Relaxed structures: amorphous Hf0.7Sc0.3O1.35N0.34 on GaN

The learned potential PET-MAD made the insulator by melting and quenching. DFT then relaxed each cell, the stacks only partly.

A periodic stack with two interfaces, and hydrogen caps where the channel is cut (Ga120H18Hf28N134O62Sc12), relaxed in r2SCAN:
374
Lattice="9.5674 5.5237 0 -9.5674 5.5237 0 0 0 44.4119" pbc="T T T"
Ga 0.018 0.014 0.041
Ga 1.622 2.798 0.032
Ga -3.137 5.547 0.041
Ga 3.231 5.534 0.04
Ga -1.565 8.324 0.026
Ga -6.394 5.577 0.063
Ga 6.377 5.557 0.096
Ga -4.732 8.293 0.056
N -3.146 1.902 0.609
N -7.964 4.608 0.647
N -1.519 4.607 0.599
N 1.612 4.642 0.625
N -4.774 4.657 0.626
N 0.062 7.419 0.626
N 3.254 7.374 0.645
N 0.042 1.855 0.659
N 3.209 1.883 0.658
N 4.804 4.62 0.693
N 7.985 4.64 0.656
N -3.145 7.372 0.68
Ga -0.002 1.846 2.592
Ga 3.19 1.848 2.606
Ga -3.181 1.859 2.573
Ga -4.782 4.61 2.59
Ga -1.578 4.597 2.563
Ga 1.593 4.611 2.588
Ga 4.783 4.607 2.62
Ga 7.976 4.606 2.605
Ga -3.183 7.365 2.608
Ga 0.014 7.372 2.574
Ga 3.196 7.369 2.583
Ga 1.591 10.119 2.59
N 0 0 3.237
N -4.784 2.762 3.237
N -1.595 2.762 3.237
N 1.595 2.762 3.237
N 4.784 2.762 3.237
N -6.378 5.524 3.237
N -3.189 5.524 3.237
N 0 5.524 3.237
N 3.189 5.524 3.237
N 6.378 5.524 3.237
N -1.595 8.286 3.237
N 1.595 8.286 3.237
Ga 0 0 5.194
Ga -4.784 2.762 5.194
Ga -1.595 2.762 5.194
Ga 1.595 2.762 5.194
Ga 4.784 2.762 5.194
Ga -6.378 5.524 5.194
Ga -3.189 5.524 5.194
Ga 0 5.524 5.194
Ga 3.189 5.524 5.194
Ga 6.378 5.524 5.194
Ga -1.595 8.286 5.194
Ga 1.595 8.286 5.194
N -3.189 1.841 5.835
N 0 1.841 5.835
N 3.189 1.841 5.835
N -7.973 4.603 5.835
N -4.784 4.603 5.835
N -1.595 4.603 5.835
N 1.595 4.603 5.835
N 4.784 4.603 5.835
N 7.973 4.603 5.835
N -3.189 7.365 5.835
N 0 7.365 5.835
N 3.189 7.365 5.835
Ga -3.189 1.841 7.792
Ga 0 1.841 7.792
Ga 3.189 1.841 7.792
Ga -7.973 4.603 7.792
Ga -4.784 4.603 7.792
Ga -1.595 4.603 7.792
Ga 1.595 4.603 7.792
Ga 4.784 4.603 7.792
Ga 7.973 4.603 7.792
Ga -3.189 7.365 7.792
Ga 0 7.365 7.792
Ga 3.189 7.365 7.792
N 0 0 8.432
N -4.784 2.762 8.432
N -1.595 2.762 8.432
N 1.595 2.762 8.432
N 4.784 2.762 8.432
N -6.378 5.524 8.432
N -3.189 5.524 8.432
N 0 5.524 8.432
N 3.189 5.524 8.432
N 6.378 5.524 8.432
N -1.595 8.286 8.432
N 1.595 8.286 8.432
Ga 0 0 10.389
Ga -4.784 2.762 10.389
Ga -1.595 2.762 10.389
Ga 1.595 2.762 10.389
Ga 4.784 2.762 10.389
Ga -6.378 5.524 10.389
Ga -3.189 5.524 10.389
Ga 0 5.524 10.389
Ga 3.189 5.524 10.389
Ga 6.378 5.524 10.389
Ga -1.595 8.286 10.389
Ga 1.595 8.286 10.389
N -3.189 1.841 11.029
N 0 1.841 11.029
N 3.189 1.841 11.029
N -7.973 4.603 11.029
N -4.784 4.603 11.029
N -1.595 4.603 11.029
N 1.595 4.603 11.029
N 4.784 4.603 11.029
N 7.973 4.603 11.029
N -3.189 7.365 11.029
N 0 7.365 11.029
N 3.189 7.365 11.029
H -3.189 1.841 12.049
H 0 1.841 12.049
H 3.189 1.841 12.049
H -7.973 4.603 12.049
H -1.595 4.603 12.049
H 4.784 4.603 12.049
H -3.189 7.365 12.049
H 0 7.365 12.049
H 3.189 7.365 12.049
H -3.189 1.841 16.009
H 0 1.841 16.009
H 3.189 1.841 16.009
H -7.973 4.603 16.009
H -1.595 4.603 16.009
H 4.784 4.603 16.009
H -3.189 7.365 16.009
H 0 7.365 16.009
H 3.189 7.365 16.009
N -3.189 1.841 17.029
N 0 1.841 17.029
N 3.189 1.841 17.029
N -7.973 4.603 17.029
N -4.784 4.603 17.029
N -1.595 4.603 17.029
N 1.595 4.603 17.029
N 4.784 4.603 17.029
N 7.973 4.603 17.029
N -3.189 7.365 17.029
N 0 7.365 17.029
N 3.189 7.365 17.029
Ga 0 0 17.669
Ga -4.784 2.762 17.669
Ga -1.595 2.762 17.669
Ga 1.595 2.762 17.669
Ga 4.784 2.762 17.669
Ga -6.378 5.524 17.669
Ga -3.189 5.524 17.669
Ga 0 5.524 17.669
Ga 3.189 5.524 17.669
Ga 6.378 5.524 17.669
Ga -1.595 8.286 17.669
Ga 1.595 8.286 17.669
N 0 0 19.626
N -4.784 2.762 19.626
N -1.595 2.762 19.626
N 1.595 2.762 19.626
N 4.784 2.762 19.626
N -6.378 5.524 19.626
N -3.189 5.524 19.626
N 0 5.524 19.626
N 3.189 5.524 19.626
N 6.378 5.524 19.626
N -1.595 8.286 19.626
N 1.595 8.286 19.626
Ga -3.189 1.841 20.266
Ga 0 1.841 20.266
Ga 3.189 1.841 20.266
Ga -7.973 4.603 20.266
Ga -4.784 4.603 20.266
Ga -1.595 4.603 20.266
Ga 1.595 4.603 20.266
Ga 4.784 4.603 20.266
Ga 7.973 4.603 20.266
Ga -3.189 7.365 20.266
Ga 0 7.365 20.266
Ga 3.189 7.365 20.266
N -3.189 1.841 22.223
N 0 1.841 22.223
N 3.189 1.841 22.223
N -7.973 4.603 22.223
N -4.784 4.603 22.223
N -1.595 4.603 22.223
N 1.595 4.603 22.223
N 4.784 4.603 22.223
N 7.973 4.603 22.223
N -3.189 7.365 22.223
N 0 7.365 22.223
N 3.189 7.365 22.223
Ga 0 0 22.863
Ga -4.784 2.762 22.863
Ga -1.595 2.762 22.863
Ga 1.595 2.762 22.863
Ga 4.784 2.762 22.863
Ga -6.378 5.524 22.863
Ga -3.189 5.524 22.863
Ga 0 5.524 22.863
Ga 3.189 5.524 22.863
Ga 6.378 5.524 22.863
Ga -1.595 8.286 22.863
Ga 1.595 8.286 22.863
N 0 0 24.82
N -4.784 2.762 24.82
N -1.595 2.762 24.82
N 1.595 2.762 24.82
N 4.784 2.762 24.82
N -6.378 5.524 24.82
N -3.189 5.524 24.82
N 0 5.524 24.82
N 3.189 5.524 24.82
N 6.378 5.524 24.82
N -1.595 8.286 24.82
N 1.595 8.286 24.82
Ga -7.975 4.619 25.428
Ga -1.597 10.123 25.449
Ga -0.005 1.832 25.451
Ga -4.786 4.596 25.503
Ga -1.591 4.605 25.464
Ga 1.594 4.605 25.478
Ga 4.778 4.596 25.504
Ga -6.378 7.359 25.453
Ga -3.2 7.361 25.456
Ga -0.016 7.353 25.453
Ga 3.193 7.358 25.474
Ga 6.365 7.368 25.472
N -7.994 4.628 27.347
N -0.051 1.791 27.383
N -1.595 4.585 27.41
N 1.577 4.582 27.431
N -6.404 7.33 27.375
N -3.246 7.326 27.389
N -0.065 7.322 27.406
N 3.146 7.34 27.434
N 6.314 7.359 27.43
N -1.627 10.084 27.378
N -4.804 4.567 27.5
N 4.756 4.574 27.502
Ga 1.523 8.297 27.886
Ga -1.624 2.735 27.978
Ga 1.551 2.716 28.004
Ga 6.389 5.503 28.044
Ga -1.676 8.248 28.01
Ga -0.031 11 28.038
Ga -6.421 5.519 28.054
Ga -3.183 5.503 28.062
Ga -0.006 5.492 28.101
Ga 3.139 5.499 28.129
Ga -4.836 8.219 28.082
Ga 4.729 8.239 28.164
O 1.28 8.627 29.671
O 1.599 2.453 29.767
O -1.57 2.734 29.834
O -6.546 5.389 29.95
O -2.888 5.544 29.899
O 6.521 5.727 29.873
O -4.926 7.809 29.894
O -1.884 8.189 29.865
O -0.298 10.793 29.864
O 0.058 5.398 29.973
O 3.135 5.578 30.005
O 4.403 8.104 30.052
Hf 2.873 9.097 30.858
Hf -1.435 4.404 31.037
Hf -0.367 8.876 31
Hf -1.443 0.992 31.054
Hf 2.793 1.695 31.091
Hf 4.907 5.885 31.232
Hf -3.428 7.151 31.167
Hf 1.686 5.798 31.565
O 2.255 3.497 32.142
O 5.622 4.216 32.15
O 6.348 7.003 32.066
N 1.295 7.873 32.056
O -0.982 2.663 32.318
O 1.339 1.026 32.379
O -1.81 7.854 32.405
N -0.823 10.383 32.388
O -0.069 5.122 32.489
N -2.855 5.225 32.455
N -5.059 7.114 32.496
N 3.425 6.001 32.683
N -6.485 4.367 32.775
Sc 3.954 3.68 33.326
Sc 0.833 2.7 33.476
Hf -4.754 5.274 33.564
Hf 1.003 10.343 33.589
Sc -2.711 2.507 33.709
Hf -1.391 6.215 33.673
Sc 3.135 7.842 33.733
Hf -2.306 9.581 33.78
O -4.519 3.22 34.166
O 6.828 6.129 34.607
O 2.267 3.726 34.8
O 5.373 3.922 34.817
O 1.139 0.921 34.887
O -0.972 2.683 35.035
O -1.98 7.804 34.953
O 1.715 8.666 35.041
O -2.588 5.254 35.131
N 0.193 6.01 35.111
N -0.628 9.954 35.06
O -5.305 6.28 35.341
O 3.536 6.656 35.507
Hf -1.035 0.712 35.91
Hf 1.947 5.349 35.924
Sc 5.243 5.484 35.977
Hf -0.125 8.08 36.068
Sc -0.998 4.468 36.181
Hf -3.438 6.796 36.403
Hf -7.099 6.376 36.477
Sc 3.012 8.229 36.9
O 6.85 5.976 37.25
O -1.408 6.557 37.295
O 0.305 1.123 37.404
O 0.885 4.409 37.437
N -7.219 4.609 37.366
O 1.372 7.152 37.361
O 3.726 4.993 37.531
O -3.462 8.474 37.501
O -1.741 3.511 37.758
O 3.022 2.081 37.923
N -4.175 5.654 37.852
O 4.829 7.982 37.864
O -0.487 9.229 37.873
Hf -3.554 3.9 38.57
Sc -0.061 6.047 38.735
Sc -0.646 2.109 38.844
Hf 2.586 3.869 38.787
Hf 5.638 6.288 38.992
Hf -2.212 8.709 38.988
Hf 1.173 9.934 38.956
Sc -5.049 6.651 39.411
N -2.688 2.076 39.935
O -0.581 7.571 39.929
O 2.304 8.516 39.896
O 0.917 2.694 39.987
O 1.41 5.26 40.002
O -0.174 0.321 40.057
O 3.873 3.206 40.133
N 6.567 4.763 40.085
O -7.03 5.655 40.114
O -3.201 7.319 40.152
O -4.498 4.555 40.278
O -1.391 4.853 40.303
O 4.056 6.161 40.279
Hf 2.273 6.647 41.288
Sc 0.162 4.015 41.45
Hf 7.749 6.19 41.413
Hf 1.35 1.132 41.468
Hf -6.233 4.045 41.465
Hf 4.86 4.408 41.503
Hf -1.727 6.747 41.472
Sc -2.967 3.72 41.551
N -1.398 2.629 42.344
O -4.669 3.18 42.549
O 0.22 5.799 42.452
N 2.106 8.268 42.487
O -0.061 0.164 42.577
O 1.508 2.805 42.576
O 3.276 5.405 42.571
O -2.852 5.488 42.616
O 6.285 5.567 42.642
O -6.704 5.669 42.609
O -1.556 8.263 42.632
O 4.926 2.902 42.677
Ga -1.506 2.753 44.281
Ga 1.672 8.307 44.307
Ga -4.758 2.805 44.391
Ga 0.052 5.608 44.378

A periodic stack with two interfaces, and hydrogen caps where the channel is cut (Ga120H18Hf28N134O62Sc12), relaxed in r2SCAN:
374
Lattice="9.5674 5.5237 0 -9.5674 5.5237 0 0 0 44.5085" pbc="T T T"
Ga -4.747 2.816 -0.003
Ga 1.63 2.797 0.003
Ga 4.811 2.817 -0.004
Ga -3.179 5.57 -0.001
Ga 0.044 5.586 0.045
Ga -1.541 2.826 0.05
Ga 3.214 5.546 0.082
Ga 1.632 8.347 0.057
N -3.143 1.89 0.626
N 0.037 1.854 0.604
N 3.216 1.873 0.603
N -7.956 4.652 0.647
N -4.768 4.656 0.64
N -1.568 4.671 0.631
N 7.977 4.655 0.624
N -3.165 7.412 0.62
N 0.007 7.429 0.619
N 1.599 4.618 0.686
N 4.833 4.639 0.667
N 3.226 7.42 0.66
Ga -3.186 1.842 2.583
Ga 0.007 1.837 2.58
Ga -7.969 4.615 2.588
Ga -4.787 4.612 2.58
Ga -1.595 4.614 2.596
Ga 1.595 4.6 2.615
Ga 4.797 4.605 2.598
Ga 7.97 4.612 2.572
Ga -6.373 7.365 2.57
Ga -3.187 7.374 2.58
Ga -0.003 7.378 2.589
Ga 3.197 7.376 2.603
N 0 0 3.237
N -4.784 2.762 3.237
N -1.595 2.762 3.237
N 1.595 2.762 3.237
N 4.784 2.762 3.237
N -6.378 5.524 3.237
N -3.189 5.524 3.237
N 0 5.524 3.237
N 3.189 5.524 3.237
N 6.378 5.524 3.237
N -1.595 8.286 3.237
N 1.595 8.286 3.237
Ga 0 0 5.194
Ga -4.784 2.762 5.194
Ga -1.595 2.762 5.194
Ga 1.595 2.762 5.194
Ga 4.784 2.762 5.194
Ga -6.378 5.524 5.194
Ga -3.189 5.524 5.194
Ga 0 5.524 5.194
Ga 3.189 5.524 5.194
Ga 6.378 5.524 5.194
Ga -1.595 8.286 5.194
Ga 1.595 8.286 5.194
N -3.189 1.841 5.835
N 0 1.841 5.835
N 3.189 1.841 5.835
N -7.973 4.603 5.835
N -4.784 4.603 5.835
N -1.595 4.603 5.835
N 1.595 4.603 5.835
N 4.784 4.603 5.835
N 7.973 4.603 5.835
N -3.189 7.365 5.835
N 0 7.365 5.835
N 3.189 7.365 5.835
Ga -3.189 1.841 7.792
Ga 0 1.841 7.792
Ga 3.189 1.841 7.792
Ga -7.973 4.603 7.792
Ga -4.784 4.603 7.792
Ga -1.595 4.603 7.792
Ga 1.595 4.603 7.792
Ga 4.784 4.603 7.792
Ga 7.973 4.603 7.792
Ga -3.189 7.365 7.792
Ga 0 7.365 7.792
Ga 3.189 7.365 7.792
N 0 0 8.432
N -4.784 2.762 8.432
N -1.595 2.762 8.432
N 1.595 2.762 8.432
N 4.784 2.762 8.432
N -6.378 5.524 8.432
N -3.189 5.524 8.432
N 0 5.524 8.432
N 3.189 5.524 8.432
N 6.378 5.524 8.432
N -1.595 8.286 8.432
N 1.595 8.286 8.432
Ga 0 0 10.389
Ga -4.784 2.762 10.389
Ga -1.595 2.762 10.389
Ga 1.595 2.762 10.389
Ga 4.784 2.762 10.389
Ga -6.378 5.524 10.389
Ga -3.189 5.524 10.389
Ga 0 5.524 10.389
Ga 3.189 5.524 10.389
Ga 6.378 5.524 10.389
Ga -1.595 8.286 10.389
Ga 1.595 8.286 10.389
N -3.189 1.841 11.029
N 0 1.841 11.029
N 3.189 1.841 11.029
N -7.973 4.603 11.029
N -4.784 4.603 11.029
N -1.595 4.603 11.029
N 1.595 4.603 11.029
N 4.784 4.603 11.029
N 7.973 4.603 11.029
N -3.189 7.365 11.029
N 0 7.365 11.029
N 3.189 7.365 11.029
H -3.189 1.841 12.049
H 0 1.841 12.049
H 3.189 1.841 12.049
H -7.973 4.603 12.049
H -1.595 4.603 12.049
H 4.784 4.603 12.049
H -3.189 7.365 12.049
H 0 7.365 12.049
H 3.189 7.365 12.049
H -3.189 1.841 16.009
H 0 1.841 16.009
H 3.189 1.841 16.009
H -7.973 4.603 16.009
H -1.595 4.603 16.009
H 4.784 4.603 16.009
H -3.189 7.365 16.009
H 0 7.365 16.009
H 3.189 7.365 16.009
N -3.189 1.841 17.029
N 0 1.841 17.029
N 3.189 1.841 17.029
N -7.973 4.603 17.029
N -4.784 4.603 17.029
N -1.595 4.603 17.029
N 1.595 4.603 17.029
N 4.784 4.603 17.029
N 7.973 4.603 17.029
N -3.189 7.365 17.029
N 0 7.365 17.029
N 3.189 7.365 17.029
Ga 0 0 17.669
Ga -4.784 2.762 17.669
Ga -1.595 2.762 17.669
Ga 1.595 2.762 17.669
Ga 4.784 2.762 17.669
Ga -6.378 5.524 17.669
Ga -3.189 5.524 17.669
Ga 0 5.524 17.669
Ga 3.189 5.524 17.669
Ga 6.378 5.524 17.669
Ga -1.595 8.286 17.669
Ga 1.595 8.286 17.669
N 0 0 19.626
N -4.784 2.762 19.626
N -1.595 2.762 19.626
N 1.595 2.762 19.626
N 4.784 2.762 19.626
N -6.378 5.524 19.626
N -3.189 5.524 19.626
N 0 5.524 19.626
N 3.189 5.524 19.626
N 6.378 5.524 19.626
N -1.595 8.286 19.626
N 1.595 8.286 19.626
Ga -3.189 1.841 20.266
Ga 0 1.841 20.266
Ga 3.189 1.841 20.266
Ga -7.973 4.603 20.266
Ga -4.784 4.603 20.266
Ga -1.595 4.603 20.266
Ga 1.595 4.603 20.266
Ga 4.784 4.603 20.266
Ga 7.973 4.603 20.266
Ga -3.189 7.365 20.266
Ga 0 7.365 20.266
Ga 3.189 7.365 20.266
N -3.189 1.841 22.223
N 0 1.841 22.223
N 3.189 1.841 22.223
N -7.973 4.603 22.223
N -4.784 4.603 22.223
N -1.595 4.603 22.223
N 1.595 4.603 22.223
N 4.784 4.603 22.223
N 7.973 4.603 22.223
N -3.189 7.365 22.223
N 0 7.365 22.223
N 3.189 7.365 22.223
Ga 0 0 22.863
Ga -4.784 2.762 22.863
Ga -1.595 2.762 22.863
Ga 1.595 2.762 22.863
Ga 4.784 2.762 22.863
Ga -6.378 5.524 22.863
Ga -3.189 5.524 22.863
Ga 0 5.524 22.863
Ga 3.189 5.524 22.863
Ga 6.378 5.524 22.863
Ga -1.595 8.286 22.863
Ga 1.595 8.286 22.863
N 0 0 24.82
N -4.784 2.762 24.82
N -1.595 2.762 24.82
N 1.595 2.762 24.82
N 4.784 2.762 24.82
N -6.378 5.524 24.82
N -3.189 5.524 24.82
N 0 5.524 24.82
N 3.189 5.524 24.82
N 6.378 5.524 24.82
N -1.595 8.286 24.82
N 1.595 8.286 24.82
Ga -0.006 1.834 25.478
Ga -4.791 4.597 25.469
Ga -1.596 4.591 25.474
Ga 1.593 4.605 25.454
Ga 4.783 4.599 25.473
Ga -6.376 7.359 25.459
Ga -3.189 7.36 25.479
Ga -0.007 7.365 25.471
Ga 3.182 7.368 25.472
Ga 6.378 7.362 25.487
Ga -1.592 10.12 25.48
Ga 1.588 10.122 25.462
N -0.014 1.801 27.442
N -1.606 4.536 27.434
N -4.816 4.56 27.413
N 1.573 4.585 27.408
N 4.76 4.562 27.435
N -6.39 7.332 27.403
N -3.211 7.317 27.443
N -0.055 7.32 27.41
N 3.156 7.339 27.414
N 6.365 7.322 27.446
N -1.601 10.08 27.436
N 1.558 10.089 27.383
Ga 1.581 2.73 28.001
Ga -6.429 5.471 28.046
Ga -3.214 5.46 28.047
Ga -0.031 5.491 28.01
Ga 3.165 5.508 28.029
Ga -1.608 2.698 28.127
Ga 6.37 5.466 28.086
Ga -4.805 8.237 28.055
Ga -1.623 8.246 28.101
Ga 4.752 8.243 28.065
Ga 1.551 8.251 28.105
Ga -0.002 10.996 28.08
O 1.774 2.884 29.846
O -3.211 5.111 29.857
O -0.031 5.425 29.93
N -6.55 5.473 29.929
O 3.111 5.514 29.916
O 4.674 8.143 29.919
N 1.248 8.305 29.922
O -1.546 2.563 30.005
N 6.38 5.347 29.99
O -4.811 8.119 29.951
O -1.789 8.135 29.984
O -0.028 11.02 29.965
Sc -4.924 4.456 30.948
Hf -6.415 7.233 30.944
Hf 1.627 4.614 30.99
Hf 4.752 6.374 31.049
Hf 1.451 9.984 31.021
Hf 7.86 6.21 31.058
Hf -0.176 7.338 31.073
Hf -1.845 4.37 31.185
Hf -3.34 8.996 31.201
O 4.733 4.599 32.05
O 1.315 6.19 32.243
O -5.152 6.29 32.228
O -7.991 6.351 32.242
N 6.442 6.943 32.238
O 2.583 3.375 32.316
O -0.021 3.795 32.265
O -6.528 3.993 32.327
N -1.531 6.18 32.263
O -1.824 9.963 32.29
N -3.432 4.153 32.394
O 0.526 8.673 32.478
O 3.847 7.194 32.651
O -3.653 8.177 33.076
Sc -3.301 6.063 33.437
Hf 1.092 2.374 33.506
Hf -4.054 2.552 33.512
Hf 2.141 7.875 33.567
Sc -0.21 5.433 33.675
Sc 4.161 3.649 33.794
Sc -6.372 5.516 33.789
Hf -2.047 9.217 34.257
O -0.539 1.603 34.357
N 2.818 1.938 34.578
O -4.658 4.984 34.789
O 0.966 6.725 34.796
O 2.088 9.572 34.786
O -1.797 4.7 34.878
O 5.912 4.658 34.976
O -2.227 7.294 34.983
O 0.63 3.833 35.057
O 3.931 7.537 35.151
O -3.167 2.147 35.347
O 3.314 4.891 35.331
O -0.658 9.897 35.41
Hf -1.285 2.83 35.655
Hf 4.842 5.887 36.141
Sc 1.437 5.368 36.205
Sc -4.859 3.605 36.267
Sc 2.344 2.214 36.543
Hf 1.022 9.841 36.506
Hf -2.247 6.017 36.571
O -3.103 4.266 37.289
O -0.426 5.721 37.288
O -1.181 2.036 37.537
N -6.47 3.994 37.495
N -8.243 6.128 37.528
O 1.769 3.806 37.592
O -5.633 7.22 37.644
O 0.193 8.566 37.749
O 4.593 4.644 37.828
O 5.008 7.457 37.793
O 2.143 6.489 37.917
O -2.719 7.41 37.858
Sc -2.816 2.686 38.575
Hf -6.403 5.689 38.721
Sc -4.24 8.261 38.707
Hf 0.039 6.995 38.849
Hf 2.83 4.774 38.925
Hf 3.259 8.021 38.889
Hf -0.028 1.087 39.119
O -0.152 2.847 39.993
O 7.528 6.491 40.091
O 1.456 7.894 40.12
O -0.062 10.271 40.089
O 3.632 3.503 40.242
N -6.227 4.092 40.185
O -7.697 6.435 40.204
O -3.38 3.482 40.296
O 1.167 5.204 40.254
O 3.732 6.269 40.256
N -4.633 6.541 40.293
O -1.334 6.792 40.273
O -3.172 9.179 40.422
Hf -2.89 7.269 41.346
Hf -4.713 4.684 41.423
Hf 7.902 4.747 41.37
Hf 1.622 9.982 41.364
Sc -6.326 7.38 41.533
Hf 0.219 3.813 41.617
Hf 4.672 4.811 41.593
Sc -2.865 2.129 41.691
Hf 1.882 6.559 41.687
N -6.409 5.488 42.525
N 6.384 5.695 42.502
O 1.62 2.829 42.594
O 4.778 2.915 42.617
O -3.214 5.732 42.644
O -1.768 8.521 42.606
O -0.012 10.783 42.614
O -4.429 3.017 42.694
O -1.342 3.016 42.679
O 0.302 5.618 42.69
O 1.67 8.346 42.692
N 3.253 5.54 42.752
Ga -6.367 5.543 44.411
Ga 6.391 5.58 44.43
Ga -9.55 5.526 44.461
Ga -1.588 8.358 44.467
